Relaxed crystal structures

ZrO2 (I41/acd), relaxed in r2SCAN:
{"group": "I4_1/acd", "origin": 2, "cell": {"a": 5.093, "c": 10.187}, "sites": [["Zr", "8a", 0, 0.25, 0.375], ["O", "16e", 0.2356, 0, 0.25]]}

TiO2 (Pa-3), relaxed in r2SCAN:
{"group": "Pa-3", "cell": {"a": 4.858}, "sites": [["Ti", "4a", 0, 0, 0], ["O", "8c", 0.3406, 0.3406, 0.3406]]}

TiO2 (P21/c), relaxed in LDA:
{"group": "P2_1/c", "cell": {"a": 4.731, "b": 4.821, "c": 4.946, "beta": 100.03}, "sites": [["Ti", "4e", 0.2796, 0.0538, 0.2126], ["O", "4e", 0.0665, 0.3312, 0.3431], ["O", "4e", 0.4416, 0.7588, 0.4734]]}
